Relaxed point defects in Ca4P2O9 (P21)

Each is one defect in a periodic cell, named by the atoms that it adds and removes. Nearby atoms may have rearranged, and its site needn't be the most stable one. Unless it was free, the lattice is the bulk crystal's, which may come from another functional.

Se in place of one P atom (Ca32O72P15Se, charge +1), loosely relaxed in r2SCAN:
120
Lattice="6.8549 0 9.4341 7.1427 0 -9.4276 0 11.9442 0" pbc="T T T"
Ca 6.911 3.256 -8.444
O 7.655 6.567 -6.976
O 6.834 9.55 -6.715
P 8.74 5.648 -6.431
Ca 7.195 11.9 -6.008
O 6.427 2.293 -5.948
P 5.099 3.078 -5.877
Ca 8.674 2.775 -5.108
O 8.502 5.155 -4.989
O 9.244 9.795 -4.971
O 5.399 6.672 -4.813
O 8.7 0.688 -4.613
O 4.936 3.788 -4.541
Ca 5.173 8.751 -4.437
O 5.645 11.097 -4.438
Ca 3.622 5.706 -3.87
Ca 10.653 5.699 -3.925
Ca 6.844 5.805 -3.472
O 7.572 8.251 -3.471
Se 9.006 9.061 -3.535
O 10.289 8.044 -3.228
O 3.24 7.967 -3.139
O 4.106 0.462 -2.997
O 11.081 0.456 -2.963
P 5.397 11.582 -2.998
O 9.763 3.045 -2.773
O 2.77 3.06 -2.793
O 7.358 3.491 -2.762
Ca 1.847 0.442 -2.398
O 6.483 0.55 -2.437
Ca 8.84 0.631 -2.404
Ca 5.144 2.723 -2.39
Ca 12.154 2.738 -2.383
O 2.058 10.016 -2.372
O 8.998 10.138 -2.272
O 8.887 5.379 -2.175
O 12.27 10.281 -2.186
P 1.657 3.824 -2.065
P 8.671 3.846 -2.051
O 1.885 5.359 -2.148
O 5.269 10.332 -2.088
O 4.991 5.095 -1.99
O 12.002 5.112 -2.028
O 5.836 7.353 -1.472
O 12.879 7.353 -1.51
P 12.349 6.047 -0.859
Ca 3.747 8.689 -0.944
Ca 10.794 8.68 -0.889
Ca 7.162 9.237 -0.882
P 5.332 6.04 -0.825
O 1.619 3.462 -0.575
O 8.658 3.508 -0.552
O 5.166 2.301 -0.156
Ca 5.26 0.111 -0.109
Ca 12.263 0.108 -0.114
O 12.136 2.3 -0.149
O 0.594 11.449 -0.052
O 2.906 0.446 -0.028
O 9.884 0.403 -0.02
O 4.096 6.365 0.041
O 11.112 6.409 -0.008
O 7.554 11.417 0.009
O 13.417 5.442 0.054
O 6.424 5.452 0.075
Ca 1.719 6.056 0.087
Ca 8.731 6.066 0.1
O 1.837 8.255 0.115
O 8.857 8.276 0.143
O 12.412 9.549 0.49
O 5.354 9.431 0.597
P 1.686 0.097 0.847
P 8.671 0.073 0.871
Ca 3.273 2.76 0.946
Ca 10.264 2.744 1.005
Ca 6.783 3.267 0.99
O 1.173 1.396 1.523
O 8.177 1.394 1.523
P 12.368 9.823 2.003
O 2.043 11.095 2.004
O 9.021 11.09 2.047
O 1.709 4.39 2.095
O 8.694 4.389 2.093
P 5.324 9.825 2.079
O 5.084 11.356 2.134
O 12.055 11.336 2.158
Ca 1.849 8.718 2.292
O 4.962 4.085 2.352
O 11.962 4.074 2.366
Ca 5.141 6.435 2.405
Ca 12.141 6.436 2.411
Ca 8.872 8.722 2.396
O 7.5 6.565 2.479
O 11.303 8.925 2.646
O 4.232 9.043 2.815
O 6.646 9.531 2.813
O 9.886 6.465 2.945
P 8.599 5.645 2.998
O 2.889 6.466 2.993
O 3.739 2.115 3.223
O 10.736 2.138 3.313
Ca 7.042 0.009 3.397
O 6.273 2.31 3.491
P 4.933 3.07 3.523
Ca 3.392 11.825 3.858
Ca 10.373 11.795 3.924
Ca 8.507 2.767 4.411
O 8.391 5.155 4.445
O 5.285 6.67 4.622
O 9.446 9.64 4.598
O 8.525 0.657 4.831
O 4.69 3.744 4.863
O 5.464 11.169 4.943
Ca 5.463 8.778 4.968
O 7.625 8.292 5.803
P 8.991 8.991 5.904
Ca 6.795 5.917 5.978
P 5.23 11.585 6.407
O 7.211 3.504 6.618
O 6.318 0.531 6.997
Ca 7.095 9.263 8.417

Se in place of one P atom (Ca32O72P15Se, charge -1), loosely relaxed in r2SCAN:
120
Lattice="6.8549 0 9.4341 7.1427 0 -9.4276 0 11.9442 0" pbc="T T T"
Ca 6.924 3.269 -8.422
O 7.657 6.618 -6.935
O 6.891 9.573 -6.704
P 8.727 5.677 -6.402
Ca 7.219 0.02 -6.09
O 6.444 2.351 -5.952
P 5.081 3.081 -5.904
Ca 8.697 2.779 -5.053
O 8.495 5.158 -4.971
O 5.424 6.647 -4.816
O 10.129 9.795 -4.839
O 8.683 0.675 -4.645
O 4.825 3.753 -4.566
O 5.687 11.156 -4.501
Ca 5.482 8.73 -4.285
Ca 10.627 5.707 -3.875
Ca 3.617 5.808 -3.891
Se 8.884 8.955 -3.79
Ca 6.893 5.827 -3.406
O 3.23 8.138 -3.289
O 10.118 7.878 -3.159
O 4.122 0.505 -3.078
O 11.158 0.501 -3.084
P 5.413 11.624 -3.061
O 7.313 8.004 -2.914
O 9.753 2.949 -2.751
O 7.356 3.458 -2.769
O 2.738 3.038 -2.744
O 6.481 0.578 -2.451
Ca 8.872 0.44 -2.445
Ca 1.871 0.519 -2.424
Ca 5.14 2.743 -2.415
Ca 12.167 2.741 -2.378
O 1.982 10.1 -2.41
O 8.93 10.055 -2.438
O 8.928 5.285 -2.151
O 1.893 5.383 -2.153
O 5.252 10.352 -2.202
P 1.63 3.854 -2.065
O 4.994 5.125 -2.076
O 12.25 10.381 -2.075
P 8.669 3.766 -2.038
O 12.003 5.103 -1.993
O 12.856 7.352 -1.499
Ca 10.674 8.733 -1.013
Ca 3.639 8.993 -1.015
Ca 7.175 9.193 -0.985
O 5.158 7.321 -0.893
P 12.315 6.059 -0.833
P 5.123 5.808 -0.698
O 1.543 3.497 -0.576
O 8.641 3.433 -0.54
O 5.181 2.353 -0.173
Ca 12.306 0.102 -0.105
Ca 5.305 0.169 -0.096
O 2.921 0.391 -0.097
O 12.172 2.303 -0.14
O 7.622 11.471 -0.071
O 9.94 0.448 -0.044
O 6.44 5.375 -0.027
Ca 8.698 6.1 0.048
O 11.068 6.415 -0.005
O 0.603 11.405 -0.015
O 13.379 5.478 0.108
Ca 1.679 6.074 0.104
O 3.943 5.422 0.222
O 1.88 8.27 0.152
O 8.851 8.283 0.164
O 5.353 9.761 0.387
O 12.382 9.439 0.551
P 1.724 0.098 0.826
P 8.717 0.096 0.828
Ca 3.366 3.068 0.918
Ca 10.287 2.746 0.974
Ca 6.819 3.257 0.987
O 1.196 1.407 1.467
O 8.204 1.391 1.521
P 5.387 9.841 1.916
P 12.392 9.809 2.045
O 2.099 11.132 2.009
O 9.089 11.094 1.98
O 8.714 4.346 2.134
O 1.671 4.431 2.106
O 12.097 11.335 2.13
O 5.069 11.333 2.22
O 5.116 4.083 2.43
O 11.943 4.097 2.357
Ca 5.146 6.44 2.433
O 7.502 6.524 2.416
Ca 12.144 6.479 2.418
Ca 8.902 8.726 2.363
Ca 1.981 8.781 2.387
O 4.393 8.824 2.482
O 6.741 9.552 2.557
O 11.339 8.983 2.794
O 9.884 6.465 2.925
P 8.601 5.638 2.985
O 2.891 6.47 3.027
O 10.776 2.09 3.23
O 3.717 2.194 3.185
Ca 7.13 11.827 3.423
O 6.246 2.205 3.596
P 4.958 3.05 3.57
Ca 10.392 11.762 3.894
Ca 3.463 11.885 3.911
Ca 8.504 2.797 4.387
O 8.38 5.203 4.446
O 9.103 9.771 4.515
O 5.26 6.673 4.625
O 8.58 0.712 4.807
O 4.678 3.725 4.903
Ca 5.039 8.795 5.002
O 5.656 11.109 5.028
P 8.873 9.074 5.848
O 7.548 8.301 5.908
Ca 6.788 6.015 5.989
P 5.301 11.613 6.426
O 7.198 3.562 6.587
O 6.351 0.588 7.053
Ca 7.065 9.235 8.434

Se in place of one P atom (Ca32O72P15Se, charge -3), loosely relaxed in r2SCAN:
120
Lattice="6.8549 0 9.4341 7.1427 0 -9.4276 0 11.9442 0" pbc="T T T"
Ca 6.921 3.193 -8.391
O 8.759 4.25 -7.138
Ca 5.313 6.309 -6.924
O 7.65 6.502 -6.877
O 6.813 9.444 -6.866
P 8.822 5.631 -6.434
Ca 7.258 11.796 -5.989
O 6.293 2.158 -5.896
P 4.951 2.895 -5.93
O 9 10.032 -5.061
Ca 8.581 2.91 -4.937
O 8.872 5.375 -4.933
O 8.726 0.767 -4.679
O 5.529 6.549 -4.72
O 4.425 3.542 -4.647
O 5.646 11.03 -4.472
Ca 5.445 8.651 -4.408
Ca 3.732 5.694 -3.807
O 7.691 8.394 -3.755
O 10.321 8.419 -3.758
P 8.994 9.214 -3.771
O 7.023 3.623 -3.552
Ca 10.62 5.942 -3.583
Ca 7.266 6.009 -3.317
O 3.266 7.997 -3.189
O 4.092 0.405 -3.071
P 5.381 11.532 -3.041
O 11.114 0.439 -2.806
O 2.66 2.923 -2.622
O 9.513 2.88 -2.637
O 6.452 0.509 -2.475
Ca 5.224 2.734 -2.469
O 8.989 10.084 -2.482
Ca 1.86 0.444 -2.437
Ca 8.819 0.581 -2.45
Ca 12.005 2.743 -2.32
O 2.075 10.009 -2.342
O 1.963 5.334 -2.063
O 5.258 10.295 -2.116
O 9.207 6.709 -2.035
Se 8.062 3.633 -1.851
P 1.635 3.824 -1.918
O 5.025 5.041 -1.918
O 11.943 5.044 -1.828
O 5.869 7.335 -1.561
O 12.846 7.278 -1.493
Ca 10.523 8.468 -1.187
Ca 3.753 8.703 -0.952
Ca 7.304 9.144 -1.047
P 5.356 6.065 -0.833
P 12.364 6.015 -0.717
O 1.663 3.541 -0.405
Ca 5.328 0.124 -0.154
Ca 12.182 11.933 -0.166
O 2.892 0.407 -0.114
O 12.222 2.172 -0.138
O 5.161 2.296 -0.127
O 8.899 3.808 -0.111
O 7.571 11.313 -0.091
O 0.559 11.422 -0.123
O 9.846 0.389 0.012
Ca 8.819 6.081 0
O 4.106 6.472 -0.032
O 13.509 5.43 0.118
O 1.824 8.27 0.119
O 6.397 5.55 0.165
Ca 1.81 6.071 0.178
O 11.229 6.419 0.225
O 8.849 8.379 0.29
O 12.243 9.463 0.435
O 5.422 9.384 0.56
P 8.607 0.005 0.839
P 1.669 0.058 0.762
Ca 10.303 2.638 0.949
Ca 3.314 2.713 1.016
Ca 6.877 3.305 0.994
O 1.183 1.344 1.466
O 7.999 1.285 1.46
P 12.305 9.747 1.945
O 2.05 11.042 1.893
P 5.351 9.801 2.033
O 8.953 11.052 2.039
O 5.123 11.335 2.068
O 12.061 11.273 2.115
Ca 1.858 8.701 2.348
O 11.912 3.949 2.364
O 5.015 4.069 2.428
Ca 5.211 6.389 2.442
Ca 8.86 8.654 2.435
O 8.652 4.201 2.479
O 2.908 6.403 2.505
O 7.551 6.485 2.584
O 11.279 8.917 2.733
O 4.221 9.055 2.755
O 6.628 9.491 2.832
O 10.682 1.894 3.105
O 9.934 6.347 3.063
O 3.873 2.033 3.208
P 8.62 5.568 3.169
Ca 7.025 0.072 3.413
O 6.352 2.355 3.648
P 4.978 3.051 3.604
Ca 3.331 11.787 3.791
Ca 10.361 11.652 3.871
Ca 8.711 2.798 4.46
O 9.247 9.644 4.597
O 8.414 5.24 4.667
O 5.299 6.655 4.67
O 8.577 0.657 4.794
O 4.613 3.701 4.931
O 5.372 11.229 4.892
Ca 5.396 8.799 4.951
P 8.959 8.981 5.933
O 7.594 8.263 5.953
Ca 6.787 5.92 6.098
P 5.263 11.603 6.384
O 6.383 0.562 6.87
O 7.13 3.577 6.864
O 5.256 10.277 7.182
Ca 7.037 9.203 8.419

Se in place of one P atom (Ca32O72P15Se, charge -2, atomic moments summing to 0.7 μB), relaxed in r2SCAN:
120
Lattice="6.8549 0 9.4341 7.1427 0 -9.4276 0 11.9442 0" pbc="T T T"
Ca 6.913 3.234 -8.38
O 7.682 6.613 -6.956
O 6.88 9.559 -6.735
P 8.751 5.675 -6.406
Ca 7.227 11.924 -6.056
O 6.434 2.345 -5.926
P 5.065 3.066 -5.889
Ca 8.724 2.807 -5.045
O 8.52 5.19 -4.964
O 5.425 6.635 -4.862
O 9.974 9.783 -4.926
O 8.693 0.703 -4.654
O 4.796 3.743 -4.556
O 5.637 11.176 -4.502
Ca 5.508 8.738 -4.324
Ca 3.64 5.826 -3.884
Ca 10.656 5.785 -3.829
Se 8.703 9.021 -3.84
Ca 6.905 5.864 -3.413
O 3.256 8.155 -3.293
O 11.148 0.501 -3.09
O 4.116 0.562 -3.07
P 5.395 11.663 -3.061
O 10.539 7.822 -3.008
O 7.109 8.014 -2.865
O 7.351 3.472 -2.761
O 9.744 2.933 -2.716
O 2.74 3.019 -2.715
Ca 8.864 0.41 -2.46
O 6.485 0.613 -2.486
Ca 1.867 0.536 -2.426
Ca 12.163 2.75 -2.376
Ca 5.145 2.761 -2.407
O 8.918 10.029 -2.404
O 2.007 10.123 -2.426
O 5.228 10.421 -2.17
P 1.624 3.844 -2.063
O 5.008 5.166 -2.074
O 8.93 5.285 -2.143
O 1.9 5.369 -2.145
O 12.278 10.422 -2.053
P 8.663 3.77 -2.024
O 12.058 5.095 -1.967
Ca 10.629 8.774 -1.062
Ca 3.655 8.995 -1.027
Ca 7.147 9.198 -0.982
P 12.39 6.029 -0.794
O 5.102 7.307 -0.751
P 5.095 5.789 -0.661
O 1.496 3.474 -0.581
O 8.632 3.448 -0.522
O 5.188 2.353 -0.169
Ca 12.3 0.087 -0.122
Ca 5.291 0.168 -0.107
O 9.926 0.44 -0.055
O 2.917 0.45 -0.087
O 12.164 2.285 -0.135
O 0.615 11.44 -0.057
O 7.604 11.478 -0.069
O 6.416 5.351 0.005
Ca 8.725 6.115 0.036
O 11.134 6.486 -0.034
Ca 1.619 6.092 0.091
O 1.897 8.285 0.134
O 3.898 5.336 0.202
O 13.333 5.362 0.223
O 8.81 8.28 0.174
O 5.325 9.781 0.388
O 12.391 9.475 0.512
P 1.717 0.117 0.819
P 8.707 0.093 0.825
Ca 3.345 3.052 0.909
Ca 10.28 2.733 0.979
Ca 6.817 3.257 1.007
O 1.174 1.401 1.49
O 8.207 1.387 1.524
P 5.383 9.853 1.916
P 12.387 9.812 2.01
O 2.093 11.126 1.977
O 9.086 11.09 1.972
O 1.671 4.401 2.137
O 12.099 11.34 2.12
O 8.708 4.298 2.174
O 5.071 11.347 2.223
O 5.106 4.075 2.436
O 11.919 4.074 2.37
Ca 5.164 6.437 2.408
O 7.517 6.498 2.4
Ca 12.166 6.454 2.378
Ca 8.906 8.712 2.354
Ca 1.986 8.774 2.378
O 4.4 8.837 2.494
O 6.757 9.567 2.51
O 11.327 8.98 2.74
O 9.903 6.441 2.846
P 8.62 5.624 2.974
O 2.913 6.464 2.982
O 10.766 2.071 3.239
O 3.718 2.169 3.162
Ca 7.117 11.819 3.432
O 6.241 2.203 3.597
P 4.944 3.04 3.569
Ca 10.385 11.764 3.882
Ca 3.449 11.863 3.906
Ca 8.493 2.811 4.397
O 8.432 5.236 4.453
O 9.126 9.776 4.502
O 5.329 6.646 4.566
O 8.574 0.717 4.8
O 4.634 3.693 4.904
Ca 4.895 8.759 5.017
O 5.618 11.088 5.014
P 8.896 9.088 5.841
O 7.578 8.314 5.908
Ca 6.813 6.05 5.989
P 5.298 11.623 6.411
O 7.211 3.556 6.553
O 6.354 0.621 6.992
O 6.022 7.223 8.038
Ca 7.079 9.249 8.41

Se in place of one P atom (Ca32O72P15Se, atomic moments summing to 0.8 μB), loosely relaxed in r2SCAN:
120
Lattice="6.8549 0 9.4341 7.1427 0 -9.4276 0 11.9442 0" pbc="T T T"
Ca 6.93 3.269 -8.433
O 7.647 6.608 -6.935
O 6.881 9.573 -6.655
P 8.729 5.676 -6.411
Ca 7.208 0.027 -6.075
O 6.451 2.342 -5.972
P 5.102 3.096 -5.896
Ca 8.697 2.767 -5.075
O 8.497 5.143 -4.982
O 9.953 9.71 -4.888
O 5.408 6.667 -4.808
O 8.683 0.663 -4.626
O 4.912 3.789 -4.556
O 5.658 11.168 -4.501
Ca 5.355 8.752 -4.345
Ca 10.626 5.668 -3.868
Ca 3.604 5.778 -3.89
Se 8.948 8.953 -3.635
Ca 6.852 5.758 -3.465
O 3.189 8.089 -3.283
O 11.123 0.487 -3.057
O 10.181 7.891 -3.082
O 7.406 8.083 -3.071
O 4.114 0.481 -3.019
P 5.405 11.604 -3.046
O 9.767 3.007 -2.779
O 2.755 3.062 -2.779
O 7.359 3.444 -2.77
Ca 1.857 0.5 -2.414
O 6.483 0.547 -2.438
Ca 8.859 0.51 -2.417
Ca 5.135 2.731 -2.407
Ca 12.168 2.738 -2.378
O 1.984 10.076 -2.41
O 8.982 10.075 -2.349
O 8.884 5.319 -2.161
O 1.887 5.385 -2.162
O 5.269 10.306 -2.216
P 1.645 3.852 -2.075
O 4.999 5.108 -2.068
O 12.238 10.35 -2.095
P 8.669 3.791 -2.048
O 11.999 5.102 -1.993
O 12.868 7.349 -1.499
O 5.384 7.365 -1.108
Ca 3.66 8.922 -1.045
Ca 10.731 8.717 -0.912
Ca 7.151 9.203 -0.931
P 12.333 6.054 -0.835
P 5.202 5.881 -0.747
O 8.661 3.444 -0.554
O 1.587 3.494 -0.584
O 5.177 2.35 -0.169
Ca 12.293 0.104 -0.108
Ca 5.284 0.163 -0.095
O 2.919 0.407 -0.081
O 12.168 2.298 -0.14
O 9.918 0.434 -0.05
O 6.475 5.395 -0.034
O 11.093 6.416 0.007
O 0.601 11.429 -0.015
O 7.595 11.445 -0.039
O 13.398 5.461 0.093
Ca 1.692 6.066 0.09
Ca 8.728 6.072 0.074
O 1.888 8.264 0.124
O 4.005 5.679 0.203
O 8.837 8.269 0.155
O 5.307 9.708 0.421
O 12.429 9.439 0.566
P 1.721 0.108 0.837
P 8.704 0.088 0.838
Ca 3.349 3.007 0.927
Ca 10.285 2.743 0.987
Ca 6.818 3.263 0.98
O 1.21 1.419 1.488
O 8.2 1.391 1.519
P 5.365 9.85 1.947
O 2.085 11.127 2.013
O 9.086 11.095 1.993
O 1.694 4.438 2.088
O 8.709 4.373 2.107
P 12.401 9.813 2.058
O 12.098 11.336 2.133
O 5.058 11.351 2.207
Ca 1.946 8.759 2.334
O 5.075 4.078 2.404
O 11.95 4.099 2.355
Ca 5.131 6.432 2.436
O 7.489 6.541 2.443
Ca 12.138 6.471 2.413
Ca 8.884 8.725 2.373
O 4.37 8.871 2.575
O 6.728 9.566 2.571
O 11.331 8.98 2.775
O 9.876 6.471 2.942
P 8.591 5.644 2.988
O 2.879 6.487 3.03
O 3.721 2.173 3.201
O 10.769 2.126 3.278
Ca 7.108 11.847 3.425
O 6.256 2.224 3.559
P 4.958 3.052 3.556
Ca 10.379 11.783 3.893
Ca 3.436 11.879 3.9
Ca 8.492 2.785 4.393
O 8.374 5.177 4.441
O 9.153 9.759 4.522
O 5.239 6.662 4.638
O 8.563 0.699 4.819
O 4.702 3.728 4.892
Ca 5.096 8.766 5.015
O 5.568 11.104 4.999
P 8.863 9.061 5.842
O 7.516 8.323 5.86
Ca 6.786 5.993 5.982
P 5.265 11.597 6.42
O 7.203 3.54 6.6
O 6.334 0.559 7.024
Ca 7.078 9.241 8.429

Se in place of one P atom (Ca32O72P15Se, charge +1), loosely relaxed in HSE06:
120
Lattice="6.8549 0 9.4341 7.1427 0 -9.4276 0 11.9442 0" pbc="T T T"
Ca 6.909 3.258 -8.452
O 7.647 6.559 -6.971
O 6.828 9.551 -6.723
P 8.738 5.648 -6.436
Ca 7.188 11.906 -5.995
O 6.425 2.288 -5.935
P 5.102 3.071 -5.876
Ca 8.668 2.782 -5.091
O 8.511 5.157 -4.996
O 9.243 9.775 -4.959
O 5.387 6.668 -4.805
O 8.706 0.698 -4.624
O 4.936 3.779 -4.543
Ca 5.17 8.75 -4.447
O 5.637 11.094 -4.432
Ca 3.62 5.709 -3.862
Ca 10.661 5.695 -3.921
Ca 6.855 5.807 -3.484
O 7.581 8.245 -3.491
Se 9.004 9.045 -3.536
O 10.275 8.042 -3.225
O 3.234 7.97 -3.141
O 4.113 0.46 -2.983
P 5.397 11.578 -2.994
O 11.09 0.449 -2.944
O 2.766 3.069 -2.781
O 9.761 3.059 -2.766
O 7.36 3.495 -2.748
Ca 1.848 0.423 -2.418
O 6.486 0.542 -2.443
Ca 8.842 0.614 -2.423
Ca 5.145 2.728 -2.378
Ca 12.153 2.742 -2.374
O 2.045 10.006 -2.377
O 8.987 10.117 -2.289
O 8.883 5.381 -2.17
O 12.278 10.277 -2.19
P 1.657 3.831 -2.056
O 1.878 5.361 -2.144
O 5.27 10.332 -2.088
P 8.671 3.853 -2.044
O 5 5.107 -1.992
O 12.01 5.12 -2.026
O 5.842 7.354 -1.463
O 12.882 7.355 -1.502
P 12.353 6.051 -0.858
Ca 3.744 8.681 -0.947
Ca 10.795 8.677 -0.877
Ca 7.164 9.239 -0.865
P 5.337 6.043 -0.824
O 1.624 3.471 -0.569
O 8.666 3.518 -0.549
O 5.159 2.301 -0.153
Ca 5.259 0.122 -0.108
Ca 12.263 0.116 -0.11
O 12.137 2.298 -0.146
O 0.595 11.447 -0.051
O 2.899 0.446 -0.027
O 9.879 0.399 -0.02
O 13.417 5.441 0.049
O 4.102 6.36 0.037
O 11.118 6.407 -0.011
O 7.557 11.417 0.01
O 6.426 5.449 0.067
Ca 1.72 6.062 0.08
Ca 8.731 6.072 0.096
O 1.84 8.251 0.116
O 8.86 8.27 0.144
O 12.403 9.56 0.493
O 5.347 9.444 0.589
P 1.68 0.101 0.843
P 8.668 0.078 0.868
Ca 3.274 2.757 0.947
Ca 10.268 2.743 0.999
Ca 6.78 3.269 0.977
O 1.169 1.398 1.513
O 8.174 1.395 1.514
P 12.362 9.83 2.003
O 2.038 11.101 1.997
O 9.018 11.097 2.041
O 1.707 4.397 2.092
O 8.691 4.394 2.092
P 5.326 9.834 2.068
O 5.091 11.361 2.129
O 12.057 11.339 2.159
Ca 1.847 8.722 2.286
O 4.971 4.073 2.357
O 11.97 4.065 2.372
Ca 5.138 6.41 2.421
Ca 12.136 6.419 2.426
Ca 8.875 8.726 2.389
O 7.493 6.557 2.484
O 11.302 8.934 2.642
O 4.24 9.053 2.803
O 6.646 9.535 2.793
O 9.877 6.465 2.932
P 8.596 5.644 2.993
O 2.881 6.468 2.977
O 3.744 2.117 3.224
O 10.74 2.14 3.31
Ca 7.039 0.012 3.411
O 6.273 2.302 3.503
P 4.938 3.063 3.526
Ca 3.388 11.83 3.851
Ca 10.368 11.8 3.921
Ca 8.503 2.773 4.427
O 8.399 5.156 4.438
O 5.283 6.673 4.628
O 9.436 9.64 4.602
O 8.534 0.668 4.823
O 4.696 3.739 4.861
O 5.455 11.169 4.948
Ca 5.476 8.778 4.951
O 7.625 8.286 5.793
P 8.984 8.985 5.902
Ca 6.804 5.923 5.966
P 5.234 11.579 6.413
O 7.213 3.507 6.635
O 6.325 0.522 6.99
Ca 7.096 9.261 8.431

Se in place of one P atom (Ca32O72P15Se, atomic moments summing to 0.8 μB), loosely relaxed in HSE06:
120
Lattice="6.8549 0 9.4341 7.1427 0 -9.4276 0 11.9442 0" pbc="T T T"
Ca 6.927 3.268 -8.444
O 7.639 6.603 -6.934
O 6.879 9.572 -6.662
P 8.726 5.678 -6.418
Ca 7.199 0.026 -6.061
O 6.451 2.332 -5.959
P 5.107 3.083 -5.895
Ca 8.691 2.773 -5.059
O 8.501 5.147 -4.991
O 9.945 9.699 -4.874
O 5.396 6.667 -4.803
O 8.689 0.672 -4.638
O 4.917 3.777 -4.56
O 5.652 11.163 -4.494
Ca 5.354 8.747 -4.351
Ca 10.628 5.678 -3.86
Ca 3.606 5.779 -3.884
Se 8.951 8.947 -3.632
Ca 6.862 5.774 -3.476
O 3.186 8.085 -3.279
O 10.163 7.898 -3.078
O 7.414 8.099 -3.092
O 4.121 0.477 -3.004
O 11.128 0.483 -3.043
P 5.407 11.601 -3.042
O 9.763 3.018 -2.772
O 2.751 3.073 -2.773
O 7.36 3.448 -2.757
Ca 1.858 0.472 -2.434
O 6.487 0.541 -2.443
Ca 8.858 0.485 -2.441
Ca 5.136 2.737 -2.399
Ca 12.166 2.743 -2.371
O 1.979 10.057 -2.412
O 8.976 10.065 -2.365
O 8.879 5.319 -2.157
O 1.88 5.387 -2.157
O 5.273 10.307 -2.215
P 1.645 3.858 -2.068
O 5.009 5.127 -2.063
O 12.239 10.351 -2.093
P 8.667 3.795 -2.042
O 12.004 5.114 -1.989
O 12.873 7.355 -1.489
O 5.397 7.376 -1.107
Ca 3.674 8.909 -1.05
Ca 10.73 8.713 -0.907
Ca 7.156 9.202 -0.942
P 12.337 6.062 -0.834
P 5.21 5.898 -0.744
O 1.591 3.5 -0.582
O 8.67 3.453 -0.551
O 5.169 2.346 -0.163
Ca 12.295 0.109 -0.103
Ca 5.28 0.163 -0.086
O 2.912 0.401 -0.079
O 12.165 2.292 -0.138
O 9.912 0.428 -0.049
O 6.477 5.404 -0.037
O 11.099 6.418 0.005
O 0.599 11.424 -0.012
O 7.598 11.439 -0.037
O 13.401 5.465 0.086
Ca 1.701 6.072 0.085
Ca 8.727 6.08 0.065
O 1.896 8.263 0.118
O 8.837 8.267 0.147
O 4.014 5.701 0.198
O 5.314 9.703 0.423
O 12.423 9.45 0.569
P 1.714 0.107 0.834
P 8.7 0.089 0.836
Ca 3.344 2.993 0.932
Ca 10.289 2.739 0.985
Ca 6.815 3.272 0.965
O 1.205 1.416 1.479
O 8.195 1.391 1.507
P 5.368 9.848 1.945
O 2.078 11.13 2.008
O 9.081 11.102 1.992
O 1.689 4.445 2.086
O 8.706 4.379 2.105
P 12.402 9.818 2.057
O 12.104 11.336 2.131
O 5.059 11.343 2.209
Ca 1.952 8.769 2.32
O 5.081 4.073 2.411
O 11.962 4.085 2.36
Ca 12.132 6.445 2.433
O 7.482 6.537 2.449
Ca 8.884 8.731 2.361
Ca 5.126 6.415 2.459
O 4.376 8.868 2.564
O 6.728 9.564 2.566
O 11.333 8.99 2.772
O 9.868 6.475 2.927
P 8.59 5.646 2.982
O 2.87 6.492 3.018
O 3.725 2.178 3.208
O 10.774 2.123 3.276
Ca 7.095 11.854 3.437
O 6.254 2.225 3.566
P 4.961 3.05 3.56
Ca 10.377 11.787 3.891
Ca 3.429 11.87 3.896
Ca 8.484 2.788 4.406
O 8.381 5.181 4.433
O 9.154 9.744 4.524
O 5.232 6.67 4.653
O 8.568 0.703 4.809
O 4.703 3.729 4.891
Ca 5.098 8.771 4.997
O 5.561 11.104 5.005
O 7.521 8.311 5.848
P 8.863 9.049 5.841
Ca 6.793 5.997 5.971
P 5.264 11.593 6.425
O 7.205 3.543 6.615
O 6.337 0.55 7.02
Ca 7.079 9.245 8.441
